Relaxed surfaces of Cu2MgGeSe4 (I-42m)

Miller indices refer to the conventional cell with roughly a = 5.8 Å, c = 11.0 Å. A slab's termination, or an adsorbate's site, needn't be the most stable one. Unless it was free, the lattice is the bulk crystal's, which may come from another functional.

A (001) slab (6 Cu, 3 Ge, 3 Mg and 12 Se atoms), relaxed in r2SCAN:
24
Lattice="5.7215 0 0 0 5.7215 0 0 0 30.8981" pbc="T T F"
Cu 0 2.861 8.283
Se 1.681 1.396 8.42
Se 4.041 4.326 8.42
Mg 0 0 9.881
Ge 2.861 2.861 9.922
Se 4.219 1.52 11.387
Se 1.503 4.201 11.387
Cu 2.861 0 12.67
Cu 0 2.861 12.695
Se 1.351 1.345 13.987
Se 4.371 4.376 13.987
Ge 0 0 15.449
Mg 2.861 2.861 15.449
Se 4.371 1.345 16.911
Se 1.351 4.376 16.911
Cu 2.861 0 18.228
Cu 0 2.861 18.203
Se 1.503 1.52 19.511
Se 4.219 4.201 19.511
Mg 0 0 21.017
Ge 2.861 2.861 20.976
Se 4.041 1.396 22.478
Se 1.681 4.326 22.478
Cu 0 2.861 22.615

A (001) slab (6 Cu, 3 Ge, 3 Mg and 12 Se atoms), relaxed in r2SCAN with the first 12 atoms held:
24
Lattice="5.7215 0 0 0 5.7215 0 0 0 29.5962" pbc="T T F"
Se 4.373 1.349 11.384
Se 1.349 4.373 11.384
Cu 2.861 0 12.686
Cu 0 2.861 12.686
Se 1.512 1.512 13.988
Se 4.209 4.209 13.988
Mg 0 0 15.449
Ge 2.861 2.861 15.449
Se 4.209 1.512 16.91
Se 1.512 4.209 16.91
Cu 2.861 0 18.212
Cu 0 2.861 18.212
Cu 2.861 0 7.435
Cu 0 2.861 7.435
Se 1.524 1.524 8.25
Se 4.197 4.197 8.25
Ge 0 0 9.813
Mg 2.861 2.861 10.013
Se 1.346 1.346 19.481
Se 4.376 4.376 19.481
Ge 0 0 21.023
Mg 2.861 2.861 21.031
Se 4.403 1.318 22.404
Se 1.318 4.403 22.404
